Relaxed crystal structures

PbGa2O4 (Ama2), relaxed in PBE:
{"group": "Ama2", "cell": {"a": 8.724, "b": 9.532, "c": 5.34}, "sites": [["Pb", "4b", 0.25, 0.0312, 0], ["Ga", "8c", 0.0524, 0.1725, 0.4616], ["O", "4a", 0, 0, 0.3231], ["O", "4b", 0.25, 0.1916, 0.3231], ["O", "8c", 0.0594, 0.1839, 0.8082]]}

Ca2GaTaO6 (P21/c), relaxed in PBE:
{"group": "P2_1/n", "cell": {"a": 5.451, "b": 5.574, "c": 7.772, "beta": 89.8}, "sites": [["Ca", "4e", 0.989, 0.0462, 0.2484], ["Ga", "2c", 0.5, 0, 0.5], ["Ta", "2b", 0.5, 0, 0], ["O", "4e", 0.0865, 0.4749, 0.2508], ["O", "4e", 0.7045, 0.2908, 0.0466], ["O", "4e", 0.2068, 0.206, 0.9561]]}

LuGa(BO3)2 (R-3), relaxed in PBE:
{"group": "R-3", "cell": {"a": 4.775, "c": 15.483}, "sites": [["Lu", "3a", 0, 0, 0], ["Ga", "3b", 0, 0, 0.5], ["B", "6c", 0, 0, 0.2408], ["O", "18f", 0.2775, -0.0239, 0.2438]]}

La2GaAlO6 (R-3), relaxed in PBE:
{"group": "R-3", "cell": {"a": 5.504, "c": 13.329}, "sites": [["La", "6c", 0, 0, 0.2498], ["Al", "3a", 0, 0, 0], ["Ga", "3b", 0, 0, 0.5], ["O", "18f", 0.5596, 0.0072, 0.2514]]}

La2LuGaO6 (P21/c), relaxed in PBE:
{"group": "P2_1/n", "cell": {"a": 5.697, "b": 5.833, "c": 8.173, "beta": 89.4}, "sites": [["La", "4e", 0.9866, 0.0459, 0.2491], ["Ga", "2c", 0.5, 0, 0.5], ["Lu", "2b", 0.5, 0, 0], ["O", "4e", 0.1015, 0.4661, 0.2395], ["O", "4e", 0.7161, 0.3047, 0.0533], ["O", "4e", 0.1927, 0.2136, 0.9448]]}

BiGa(BO3)2 (R-3), relaxed in PBE:
{"group": "R-3", "cell": {"a": 4.878, "c": 15.963}, "sites": [["Bi", "3a", 0, 0, 0], ["Ga", "3b", 0, 0, 0.5], ["B", "6c", 0, 0, 0.2378], ["O", "18f", 0.26, -0.043, 0.2409]]}
